Relaxed crystal structures

MnFe(CN)6 (Fm-3m), relaxed in r2SCAN:
{"group": "Fm-3m", "cell": {"a": 9.883}, "sites": [["Fe", "4a", 0, 0, 0], ["Mn", "4b", 0.5, 0.5, 0.5], ["C", "24e", 0.1897, 0, 0], ["N", "24e", 0.3073, 0, 0]]}

MnFeGa6N8 (P3m1), relaxed in r2SCAN:
{"group": "P3m1", "cell": {"a": 6.379, "c": 5.233}, "sites": [["Mn", "1c", "2/3", "1/3", 0], ["Ga", "3d", 0.1667, 0.8333, 0.0036], ["Fe", "1b", "1/3", "2/3", 0.5025], ["Ga", "3d", 0.8333, 0.1667, 0.5018], ["N", "1c", "2/3", "1/3", 0.3874], ["N", "3d", 0.1656, 0.8344, 0.3765], ["N", "1b", "1/3", "2/3", 0.8805], ["N", "3d", 0.8354, 0.1646, 0.8757]]}

K4Mn3FeTe8 (C2), relaxed in r2SCAN:
{"group": "C2", "cell": {"a": 12.116, "b": 12.12, "c": 7.864, "beta": 112.71}, "sites": [["Fe", "2a", 0, 0, 0], ["Mn", "2a", 0, 0.5024, 0], ["Mn", "4c", 0.2513, 0.2505, 0.0013], ["K", "4c", 0.2469, 0.1263, 0.4992], ["K", "2b", 0, 0.8776, 0.5], ["K", "2b", 0, 0.3721, 0.5], ["Te", "4c", 0.1747, 0.8765, 0.2093], ["Te", "4c", 0.9277, 0.1233, 0.2064], ["Te", "4c", 0.4309, 0.1249, 0.2204], ["Te", "4c", 0.1779, 0.3774, 0.2133]]}

Li10MnFeN4 (P6/mmm), relaxed in r2SCAN:
{"group": "P6/mmm", "cell": {"a": 3.652, "c": 15.162}, "sites": [["Fe", "1a", 0, 0, 0], ["Mn", "1b", 0, 0, 0.5], ["N", "2e", 0, 0, 0.1225], ["Li", "2e", 0, 0, 0.2474], ["N", "2e", 0, 0, 0.3727], ["Li", "4h", "1/3", "2/3", 0.1122], ["Li", "4h", "1/3", "2/3", 0.3788]]}

LiMnFe2S4 (I-42m), relaxed in r2SCAN:
{"group": "I-42m", "cell": {"a": 5.433, "c": 10.75}, "sites": [["Mn", "2a", 0, 0, 0], ["Li", "2b", 0, 0, 0.5], ["Fe", "4d", 0, 0.5, 0.25], ["S", "8i", 0.2467, 0.2467, 0.133]]}

LiMn3Fe2S6 (C2), relaxed in r2SCAN:
{"group": "C2", "cell": {"a": 12.065, "b": 5.497, "c": 7.684, "beta": 107.3}, "sites": [["Li", "2a", 0, 0, 0], ["Mn", "2b", 0, -0.0087, 0.5], ["Mn", "4c", 0.3347, -0.0018, 0.1693], ["Fe", "4c", 0.1658, 0.4942, 0.3309], ["S", "4c", 0.1708, 0.2602, 0.0913], ["S", "4c", 0.9928, 0.7353, 0.7446], ["S", "4c", 0.33, 0.7428, 0.4216]]}

NaMn3Fe2S6 (C2), relaxed in r2SCAN:
{"group": "C2", "cell": {"a": 12.154, "b": 5.628, "c": 7.778, "beta": 106.34}, "sites": [["Na", "2a", 0, 0, 0], ["Mn", "2b", 0, 0.9761, 0.5], ["Mn", "4c", 0.3352, 0.9871, 0.1756], ["Fe", "4c", 0.1706, 0.4827, 0.3378], ["S", "4c", 0.1868, 0.2758, 0.098], ["S", "4c", 0.9897, 0.7038, 0.7287], ["S", "4c", 0.3319, 0.7286, 0.4239]]}
